Relaxed structures from a DFT study of Sb(SiMe3)3 adsorbed on α-cristobalite SiO2(101) with 4.9 single silanols per nm²

They can include metastable forms and reference structures, such as a clean host or a free molecule. Learned potentials proposed many of the starting structures, and made any amorphous part.

A slab (C9H43O64SbSi35), relaxed in r2SCAN+rVV10 with the first 40 atoms held:
152
Lattice="12.8567 0 0 -2.0524 12.6918 0 0 0 32" pbc="T T F"
H 7.08 2.814 5
H 3.353 5.987 5
H -0.375 9.16 5
H 8.755 12.333 5
H 1.73 0.184 5.474
H 10.859 3.357 5.474
H 7.132 6.53 5.474
H 3.405 9.703 5.474
O 5.86 1.102 6.332
O 2.133 4.275 6.332
O 11.262 7.448 6.332
O 7.535 10.621 6.332
Si 6.589 2.542 6.355
Si 2.862 5.715 6.355
Si -0.866 8.888 6.355
Si 8.264 12.061 6.355
Si 2.254 0.294 6.843
O 9.267 0.518 6.773
Si 11.383 3.467 6.843
O 5.539 3.691 6.773
Si 7.656 6.64 6.843
O 1.812 6.864 6.773
Si 3.929 9.813 6.843
O 10.941 10.037 6.773
O 0 2.816 6.898
O 9.129 5.989 6.898
O 5.402 9.162 6.898
O 1.675 12.335 6.898
Si 5.232 0.017 7.345
O 2.383 1.84 7.29
Si 1.505 3.19 7.345
O 11.512 5.013 7.29
Si 10.634 6.363 7.345
O 7.785 8.186 7.29
Si 6.907 9.536 7.345
O 4.058 11.358 7.29
O 7.806 2.577 7.414
O 4.078 5.75 7.414
O 0.351 8.923 7.414
O 9.48 12.096 7.414
Si 9.105 1.719 7.855
O 10.408 2.673 7.865
Si 5.373 4.892 7.85
O 6.68 5.842 7.866
Si 1.652 8.066 7.851
O 2.954 9.022 7.862
Si 10.779 11.236 7.854
O -0.775 12.192 7.864
O 5.265 0.655 8.825
O 1.502 3.824 8.83
O 10.678 7.001 8.824
O 6.945 10.167 8.827
O 5.128 4.33 9.345
O 10.582 10.654 9.349
O 8.911 1.16 9.359
O 1.474 7.502 9.353
O 9.184 5.335 10.178
O 5.498 8.483 10.235
O 1.722 11.685 10.207
Si 4.58 0.397 10.256
O 0.071 2.171 10.285
Si 0.854 3.591 10.289
Si 10.001 6.736 10.26
Si 6.276 9.905 10.265
O 3.572 1.609 10.594
O 8.983 7.948 10.588
O 5.253 11.112 10.588
O -0.155 4.795 10.65
Si 9.367 1.364 10.901
Si 5.637 4.506 10.87
Si 1.943 7.723 10.888
Si 11.05 10.86 10.887
O 7.111 3.871 11.017
O 3.412 7.108 11.145
O -0.329 10.259 11.129
O 10.837 0.753 11.152
O 9.472 2.928 11.3
Si 8.637 4.311 11.31
O 5.772 6.062 11.287
O 2.068 9.292 11.263
O -1.703 12.425 11.26
O 5.728 0.378 11.396
Si 12.388 1.119 11.4
O 2.039 3.601 11.39
O 11.137 6.726 11.407
Si 4.964 7.458 11.38
O 7.426 9.92 11.404
Si 1.212 10.656 11.358
Si 5.011 12.225 11.739
O 8.307 0.564 11.832
Si 3.342 2.721 11.751
O 4.622 3.709 11.848
Si -0.36 5.93 11.799
O 0.878 6.968 11.831
Si 8.751 9.053 11.75
O 10.01 10.066 11.84
O 8.813 5.114 12.715
O 5.199 8.163 12.835
O 1.426 11.373 12.812
O -0.282 1.747 12.887
H 3.259 1.05 13.232
H 0.624 1.938 13.165
O 3.005 1.978 13.161
H 8.734 7.378 13.218
H 6.102 8.105 13.18
O 8.427 8.293 13.155
H 4.982 10.54 13.208
H 2.324 11.326 13.167
O 4.709 11.465 13.152
O -0.452 5.297 13.282
H 11.79 4.572 13.45
H 9.11 4.572 13.477
H 6.558 2.013 13.615
H 8.62 12.477 13.657
H 6.67 4.963 14.158
H 7.004 12.099 14.256
C 8.056 12.166 14.537
C 6.35 1.806 14.668
H 5.264 1.833 14.8
H 8.397 11.165 14.821
H 6.701 0.796 14.888
C 6.498 4.788 15.221
Sb 9.688 3.04 15.306
H 5.418 4.83 15.395
H -0.088 1.079 15.602
Si 7.142 3.108 15.753
H 6.96 5.608 15.776
Si 10.359 0.639 15.974
H -0.404 5.341 16.12
C 12.173 0.705 16.436
H 9.561 6.503 16.495
H 10.477 12.392 16.68
H 0.074 3.863 16.949
C -0.53 4.767 17.04
H 6.24 12.603 17.147
H 12.357 1.344 17.302
Si 10.524 4.366 17.347
C 9.343 0.021 17.424
C 9.538 5.959 17.442
H 5.593 2.823 17.65
C 6.683 2.829 17.551
H 8.494 5.775 17.7
H 7.656 11.727 17.728
H 7.062 1.88 17.933
H -0.128 5.358 17.869
H 7.069 3.627 18.188
H 9.962 6.612 18.211
H 9.399 0.684 18.288
H 10.962 2.537 18.989
C 10.354 3.443 18.972
H 9.32 3.158 19.172
H 10.692 4.083 19.793

A slab (C9H43O64SbSi35), relaxed in r2SCAN+rVV10 with the first 40 atoms held:
152
Lattice="12.8567 0 0 -2.0524 12.6918 0 0 0 32" pbc="T T F"
H 7.08 2.814 5
H 3.353 5.987 5
H -0.375 9.16 5
H 8.755 12.333 5
H 1.73 0.184 5.474
H 10.859 3.357 5.474
H 7.132 6.53 5.474
H 3.405 9.703 5.474
O 5.86 1.102 6.332
O 2.133 4.275 6.332
O 11.262 7.448 6.332
O 7.535 10.621 6.332
Si 6.589 2.542 6.355
Si 2.862 5.715 6.355
Si -0.866 8.888 6.355
Si 8.264 12.061 6.355
Si 2.254 0.294 6.843
O 9.267 0.518 6.773
Si 11.383 3.467 6.843
O 5.539 3.691 6.773
Si 7.656 6.64 6.843
O 1.812 6.864 6.773
Si 3.929 9.813 6.843
O 10.941 10.037 6.773
O 0 2.816 6.898
O 9.129 5.989 6.898
O 5.402 9.162 6.898
O 1.675 12.335 6.898
Si 5.232 0.017 7.345
O 2.383 1.84 7.29
Si 1.505 3.19 7.345
O 11.512 5.013 7.29
Si 10.634 6.363 7.345
O 7.785 8.186 7.29
Si 6.907 9.536 7.345
O 4.058 11.358 7.29
O 7.806 2.577 7.414
O 4.078 5.75 7.414
O 0.351 8.923 7.414
O 9.48 12.096 7.414
Si 9.1 1.718 7.849
Si 5.376 4.894 7.849
O 10.408 2.667 7.868
O 6.681 5.845 7.864
Si 1.652 8.066 7.851
O 2.954 9.022 7.863
Si 10.778 11.239 7.858
O -0.773 12.19 7.864
O 5.251 0.649 8.829
O 1.531 3.799 8.84
O 10.68 6.989 8.831
O 6.964 10.172 8.822
O 8.851 1.145 9.339
O 5.155 4.333 9.345
O 1.472 7.494 9.349
O 10.575 10.698 9.37
O 9.23 5.303 10.216
O 5.505 8.475 10.196
O 1.731 11.676 10.234
Si 4.585 0.392 10.272
O 0.105 2.118 10.272
Si 0.893 3.537 10.298
Si 10.03 6.713 10.278
Si 6.286 9.893 10.25
O 3.587 1.605 10.632
O -0.124 4.743 10.645
O 9.003 7.914 10.616
O 5.255 11.092 10.569
Si 9.345 1.313 10.867
Si 5.671 4.523 10.867
Si 1.949 7.706 10.882
Si 11.042 10.873 10.914
O 10.818 0.674 11.026
O 7.139 3.879 11.031
O 3.427 7.102 11.123
O -0.339 10.262 11.126
O 9.488 2.869 11.289
Si 8.677 4.266 11.333
O 5.81 6.083 11.276
O 2.053 9.273 11.266
O 5.749 0.363 11.396
Si 12.334 1.109 11.376
O 2.05 3.543 11.426
O 11.182 6.713 11.411
Si 4.976 7.463 11.354
O 7.428 9.892 11.395
Si 1.205 10.642 11.374
O -1.725 12.425 11.365
Si 5.013 12.187 11.736
O 8.321 0.515 11.837
Si 3.399 2.724 11.795
O 4.641 3.758 11.842
Si -0.334 5.881 11.783
O 0.907 6.92 11.825
Si 8.753 9.034 11.758
O 10.007 10.051 11.85
O 12.443 1.857 12.818
O 8.87 5.012 12.767
O 5.201 8.192 12.801
O 1.378 11.332 12.839
H 4.913 10.456 13.145
O 4.711 11.402 13.133
O -0.534 5.199 13.24
H 6.102 8.141 13.152
O 8.418 8.291 13.171
H 2.281 11.407 13.173
H 2.923 1.156 13.306
O 3.299 2.04 13.258
H 11.628 1.973 13.337
H -0.283 4.271 13.314
H 8.748 7.388 13.263
H 9.31 4.483 13.456
H 8.562 12.008 13.528
H 6.528 1.734 13.792
H 6.958 11.716 14.199
H 6.828 4.665 14.272
C 8.024 11.717 14.433
H 8.322 10.693 14.682
C 6.413 1.543 14.862
H 6.737 0.519 15.058
H 5.345 1.62 15.085
Sb 9.86 2.575 15.199
H 0.003 0.493 15.349
C 6.783 4.523 15.353
H 5.74 4.642 15.663
Si 7.366 2.812 15.843
H 0.048 4.706 15.762
H 7.367 5.318 15.821
Si 10.455 0.153 15.873
C 12.297 0.128 16.211
H 10.221 6.061 16.265
H 0.437 3.116 16.428
H 10.565 11.791 16.405
C -0.049 4.07 16.644
H 12.573 0.733 17.076
Si 11.008 3.86 17.111
C 10.197 5.546 17.228
H 6.379 12.21 17.167
C 7.45 12.26 17.376
H 0.498 4.546 17.463
H 9.156 5.478 17.552
H 7.781 11.252 17.647
C 7.095 2.592 17.686
H 6.023 2.638 17.9
H 10.731 6.168 17.953
H 7.472 1.636 18.052
H 9.651 0.217 18.24
H 7.58 3.387 18.256
H 11.393 2.027 18.761
C 10.879 2.99 18.768
H 9.841 2.814 19.057
H 11.344 3.608 19.543

A slab (C9H43O64SbSi35), relaxed in r2SCAN+rVV10 with the first 40 atoms held:
152
Lattice="12.8567 0 0 -2.0524 12.6918 0 0 0 32" pbc="T T F"
H 7.08 2.814 5
H 3.353 5.987 5
H -0.375 9.16 5
H 8.755 12.333 5
H 1.73 0.184 5.474
H 10.859 3.357 5.474
H 7.132 6.53 5.474
H 3.405 9.703 5.474
O 5.86 1.102 6.332
O 2.133 4.275 6.332
O 11.262 7.448 6.332
O 7.535 10.621 6.332
Si 6.589 2.542 6.355
Si 2.862 5.715 6.355
Si -0.866 8.888 6.355
Si 8.264 12.061 6.355
Si 2.254 0.294 6.843
O 9.267 0.518 6.773
Si 11.383 3.467 6.843
O 5.539 3.691 6.773
Si 7.656 6.64 6.843
O 1.812 6.864 6.773
Si 3.929 9.813 6.843
O 10.941 10.037 6.773
O 0 2.816 6.898
O 9.129 5.989 6.898
O 5.402 9.162 6.898
O 1.675 12.335 6.898
Si 5.232 0.017 7.345
O 2.383 1.84 7.29
Si 1.505 3.19 7.345
O 11.512 5.013 7.29
Si 10.634 6.363 7.345
O 7.785 8.186 7.29
Si 6.907 9.536 7.345
O 4.058 11.358 7.29
O 7.806 2.577 7.414
O 4.078 5.75 7.414
O 0.351 8.923 7.414
O 9.48 12.096 7.414
Si 9.104 1.717 7.854
O 10.407 2.673 7.864
Si 5.378 4.892 7.854
O 6.68 5.846 7.864
Si 1.646 8.065 7.85
O 2.953 9.015 7.865
Si 10.781 11.239 7.851
O -0.774 12.195 7.862
O 5.27 0.65 8.826
O 1.535 3.831 8.824
O 10.634 6.998 8.83
O 6.949 10.174 8.825
O 8.909 1.134 9.349
O 1.405 7.504 9.346
O 5.184 4.326 9.356
O 10.603 10.674 9.353
O 0.048 2.17 10.21
O 5.452 8.516 10.189
O 1.77 11.661 10.234
Si 4.601 0.39 10.264
Si 0.851 3.576 10.256
O 9.197 5.347 10.28
Si 9.983 6.766 10.286
Si 6.274 9.914 10.263
O 3.577 1.598 10.586
O -0.157 4.787 10.596
O 8.974 7.972 10.644
O 5.259 11.129 10.591
Si 9.378 1.344 10.886
Si 5.642 4.534 10.897
Si 1.913 7.683 10.871
Si 11.073 10.896 10.887
O 3.385 7.047 11.025
O 10.855 0.742 11.131
O 7.112 3.924 11.15
O -0.314 10.281 11.142
O 9.483 2.91 11.254
O 5.748 6.1 11.285
Si 4.913 7.481 11.314
O 2.048 9.24 11.286
O -1.658 12.465 11.259
O 5.751 0.408 11.402
Si 12.397 1.138 11.36
O 2.002 3.562 11.394
Si 8.663 4.294 11.395
O 11.164 6.775 11.391
O 7.412 9.904 11.407
Si 1.237 10.634 11.379
Si 3.334 2.712 11.736
O 8.336 0.554 11.841
O 4.581 3.739 11.831
Si -0.386 5.9 11.752
O 0.893 6.89 11.847
Si 8.77 9.103 11.795
O 10.009 10.141 11.831
Si 5.024 12.235 11.751
O 5.101 8.265 12.729
O -0.242 1.85 12.815
O 1.47 11.34 12.834
O 8.853 4.921 12.882
O 3.021 1.952 13.147
H 3.305 1.031 13.21
H 0.658 1.802 13.165
H -0.45 4.239 13.248
H 9.758 5.114 13.16
O -0.72 5.161 13.165
H 5.02 10.571 13.234
H 2.371 11.282 13.181
O 4.698 11.479 13.158
O 8.675 8.462 13.275
H 8.08 7.717 13.429
H 6.922 2.788 13.542
H 5.407 7.709 13.475
H 2.829 5.222 13.676
H 5.306 2.47 14.177
H 3.043 8.143 14.272
C 6.366 2.501 14.435
H 6.679 1.489 14.716
C 2.647 5.009 14.733
H 2.951 3.978 14.925
H 1.569 5.089 14.903
Sb 6.065 6.084 15.233
C 2.956 7.966 15.346
H 9.096 4.009 15.457
H 1.899 8.066 15.615
Si 3.548 6.247 15.811
Si 6.679 3.657 15.867
H 9.023 8.182 15.939
H 3.509 8.754 15.862
C 8.502 3.645 16.296
H 6.259 9.539 16.438
H 8.818 2.62 16.512
H 9.427 6.654 16.722
C 8.897 7.6 16.854
H 4.608 2.996 17.072
H 8.73 4.257 17.171
Si 7.085 7.33 17.241
C 5.667 3.065 17.331
C 6.224 8.99 17.382
H 6.001 2.064 17.622
C 3.159 5.958 17.623
H 9.38 8.143 17.672
H 5.177 8.881 17.671
H 2.076 5.995 17.772
H 3.516 4.99 17.977
H 6.718 9.603 18.142
H 5.763 3.719 18.198
H 3.606 6.732 18.25
H 7.452 5.461 18.855
C 6.919 6.414 18.87
H 5.877 6.211 19.119
H 7.347 7.02 19.675

A slab (C9H43O64SbSi35), relaxed in r2SCAN+rVV10 with the first 40 atoms held:
152
Lattice="12.8567 0 0 -2.0524 12.6918 0 0 0 32" pbc="T T F"
H 7.08 2.814 5
H 3.353 5.987 5
H -0.375 9.16 5
H 8.755 12.333 5
H 1.73 0.184 5.474
H 10.859 3.357 5.474
H 7.132 6.53 5.474
H 3.405 9.703 5.474
O 5.86 1.102 6.332
O 2.133 4.275 6.332
O 11.262 7.448 6.332
O 7.535 10.621 6.332
Si 6.589 2.542 6.355
Si 2.862 5.715 6.355
Si -0.866 8.888 6.355
Si 8.264 12.061 6.355
Si 2.254 0.294 6.843
O 9.267 0.518 6.773
Si 11.383 3.467 6.843
O 5.539 3.691 6.773
Si 7.656 6.64 6.843
O 1.812 6.864 6.773
Si 3.929 9.813 6.843
O 10.941 10.037 6.773
O 0 2.816 6.898
O 9.129 5.989 6.898
O 5.402 9.162 6.898
O 1.675 12.335 6.898
Si 5.232 0.017 7.345
O 2.383 1.84 7.29
Si 1.505 3.19 7.345
O 11.512 5.013 7.29
Si 10.634 6.363 7.345
O 7.785 8.186 7.29
Si 6.907 9.536 7.345
O 4.058 11.358 7.29
O 7.806 2.577 7.414
O 4.078 5.75 7.414
O 0.351 8.923 7.414
O 9.48 12.096 7.414
Si 9.101 1.719 7.85
O 10.408 2.669 7.866
Si 5.379 4.893 7.851
O 6.681 5.849 7.862
Si 1.65 8.063 7.854
O 2.952 9.019 7.864
Si 10.78 11.239 7.854
O -0.774 12.192 7.864
O 5.229 0.649 8.831
O 1.551 3.831 8.823
O 10.67 6.995 8.827
O 6.939 10.176 8.824
O 8.854 1.156 9.344
O 5.203 4.328 9.353
O 1.453 7.482 9.35
O 10.585 10.68 9.36
O 0.056 2.163 10.174
O 9.224 5.312 10.235
O 5.449 8.514 10.207
Si 4.582 0.418 10.29
Si 0.873 3.565 10.258
Si 10.003 6.734 10.266
Si 6.254 9.918 10.255
O 1.746 11.69 10.289
O -0.147 4.776 10.586
O 8.981 7.941 10.59
O 5.246 11.13 10.594
O 3.574 1.623 10.65
Si 9.366 1.333 10.868
Si 5.671 4.551 10.888
Si 1.92 7.688 10.888
Si 11.042 10.885 10.902
O 10.839 0.698 11.012
O 7.14 3.936 11.147
O 3.398 7.088 11.131
O -0.346 10.272 11.152
Si 12.364 1.14 11.305
O 9.501 2.89 11.284
O 5.795 6.12 11.261
O 2.022 9.253 11.262
O -1.709 12.449 11.3
O 5.767 0.429 11.392
O 2.008 3.554 11.406
Si 8.692 4.285 11.38
O 11.154 6.749 11.403
Si 4.94 7.484 11.359
O 7.402 9.902 11.396
Si 1.205 10.638 11.402
Si -0.379 5.88 11.749
Si 8.737 9.056 11.74
O 8.351 0.538 11.847
Si 3.368 2.759 11.798
O 4.606 3.796 11.831
O 0.88 6.892 11.841
O 9.981 10.087 11.833
Si 5.019 12.242 11.752
O 12.538 1.949 12.707
O 8.932 4.987 12.836
O 5.157 8.2 12.812
O 1.387 11.265 12.891
H -0.404 4.202 13.213
H 9.836 4.931 13.177
O -0.706 5.119 13.153
H 8.717 7.382 13.223
H 6.055 8.151 13.165
O 8.43 8.301 13.154
H 4.939 10.571 13.234
H 2.291 11.462 13.169
O 4.685 11.5 13.163
O 3.275 2.127 13.282
H -0.028 1.41 13.473
H 2.653 1.409 13.453
H 8.237 11.554 13.64
H -0.513 9.317 13.697
H 10.399 1.82 14.136
H 10.709 8.974 14.268
C -1.099 9.019 14.567
C 8.021 11.369 14.696
H 6.934 11.409 14.818
H -0.784 8.012 14.86
H 8.358 10.36 14.936
C 10.243 1.668 15.206
Sb -1.487 12.59 15.315
H 9.167 1.728 15.397
H 1.569 10.6 15.64
H 10.725 2.493 15.735
Si 8.822 12.682 15.762
Si -0.846 10.187 16.002
H 3.38 2.137 16.092
H 0.531 3.383 16.459
C 0.967 10.23 16.472
H 1.31 9.22 16.712
H 3.827 0.67 16.96
C 3.24 1.589 17.026
H 9.929 9.497 17.17
Si 1.43 1.232 17.339
H 1.156 10.864 17.34
C 0.479 2.847 17.409
C 10.98 9.59 17.45
C 8.359 12.44 17.563
H 12.283 2.689 17.652
H 7.269 12.44 17.66
H 3.653 2.192 17.841
H 11.329 8.6 17.76
H 8.735 11.499 17.967
H 10.798 0.56 18.183
H 0.904 3.495 18.181
H 11.044 10.256 18.311
C 1.238 0.337 18.977
H -0.234 12.105 19.005
H 0.197 0.085 19.184
H 1.598 0.978 19.788

The free adsorbate (C9H27SbSi3), relaxed in r2SCAN+rVV10:
40
C9H27SbSi3
Sb 0.423 0.476 -1.377
C 0.495 3.296 0.906
Si 1.361 1.64 0.721
C 3.187 1.94 0.413
C 1.187 0.684 2.327
H 0.566 3.885 -0.011
H 0.954 3.873 1.714
H -0.564 3.177 1.144
H 3.727 1.003 0.268
H 3.637 2.46 1.264
H 3.341 2.552 -0.477
H 1.74 -0.257 2.298
H 0.147 0.456 2.562
H 1.595 1.281 3.15
C -2.744 2.192 -1.323
Si -2.069 0.547 -0.726
C -2.434 0.392 1.109
C -2.948 -0.84 -1.635
H -3.813 2.269 -1.1
H -2.24 3.031 -0.84
H -2.615 2.304 -2.401
H -2.04 -0.534 1.531
H -2.017 1.225 1.677
H -3.518 0.397 1.264
H -4.028 -0.769 -1.475
H -2.765 -0.788 -2.71
H -2.625 -1.823 -1.288
C 0.542 -3.041 -2.156
Si 0.914 -1.954 -0.674
C 2.743 -2.086 -0.269
C -0.077 -2.592 0.788
H 1.142 -2.748 -3.02
H 0.764 -4.087 -1.928
H -0.509 -2.977 -2.446
H 3.013 -3.13 -0.083
H 3.358 -1.722 -1.093
H 3.005 -1.512 0.622
H 0.231 -3.618 1.013
H -1.147 -2.609 0.574
H 0.077 -1.992 1.685
